Relaxed structures from a DFT study of the etch step (*Si)2SiCl2 → the surface without it + SiCl2(g) (SiCl2 leaving; once the site has reacted with 1 HCl) on Si(100)-(2×1), with one Cl on each dimer atom

They can include metastable forms and reference structures, such as a clean host or a free molecule. Learned potentials proposed many of the starting structures, and made any amorphous part.

A slab (Cl7H17Si55), relaxed in r2SCAN+rVV10 with the first 32 atoms held:
79
Lattice="10.8715 0 0 0 10.8715 0 0 0 27.5" pbc="T T F"
H 0.805 0.805 6.004
H 6.24 0.804 6
H 1.913 1.913 6.004
H 7.35 1.914 6
H 3.523 3.523 6.004
H 8.958 3.522 6
H 4.63 4.63 6.004
H 10.068 4.632 6
H 0.804 6.24 6
H 6.241 6.241 6.004
H 1.914 7.35 6
H 7.348 7.348 6.004
H 3.522 8.958 6
H 8.959 8.959 6.004
H 4.632 10.068 6
H 10.066 10.066 6.004
Si 0 0 6.927
Si 5.436 0 6.927
Si 2.718 2.718 6.927
Si 8.154 2.718 6.927
Si 0 5.436 6.927
Si 5.436 5.436 6.927
Si 2.718 8.154 6.927
Si 8.154 8.154 6.927
Si 4.077 1.359 8.286
Si 9.513 1.359 8.286
Si 1.359 4.077 8.286
Si 6.795 4.077 8.286
Si 4.077 6.795 8.286
Si 9.513 6.795 8.286
Si 1.359 9.513 8.286
Si 6.795 9.513 8.286
Si 8.136 0.018 9.641
Si 5.483 2.671 9.625
Si 10.86 2.737 9.641
Si 2.687 5.467 9.635
Si 5.417 8.165 9.641
Si 10.867 8.158 9.633
Si 8.168 5.415 9.664
Si 2.738 10.857 9.664
Si 4.096 4.058 10.853
Si 1.368 1.39 10.958
Si 1.327 6.827 11.039
Si 6.764 6.785 10.958
Si 9.498 9.527 10.951
Si 6.813 1.341 11.083
Si 9.535 4.065 11.077
Si 4.089 9.49 11.077
Si 10.868 0.03 12.269
Si 2.765 2.786 12.253
Si 5.368 5.389 12.253
Si 8.124 8.157 12.269
Si 8.19 2.697 12.473
Si 0.024 5.45 12.457
Si 2.703 8.129 12.457
Si 5.456 10.835 12.473
Si 4.041 1.414 13.681
Si 6.739 4.112 13.681
Si 1.692 4.303 13.7
Si 3.85 6.461 13.7
Si 9.428 6.838 13.711
Si 1.315 9.597 13.711
Si 9.643 1.35 13.795
Si 6.803 9.382 13.794
Si 2.241 0.554 14.913
Si 0.669 2.414 14.919
Si 7.6 5.912 14.913
Si 5.74 7.483 14.918
Si 10.418 8.607 14.894
Si 5.237 2.917 15.021
Si 8.713 10.311 14.999
H 4.297 3.857 15.69
Cl 6.253 1.901 16.488
Cl 0.139 8.015 16.78
Cl 2.748 0.092 16.857
Cl 0.144 2.831 16.869
Cl 8.063 5.405 16.857
Cl 5.324 8.008 16.869
Cl 8.49 10.534 17.037
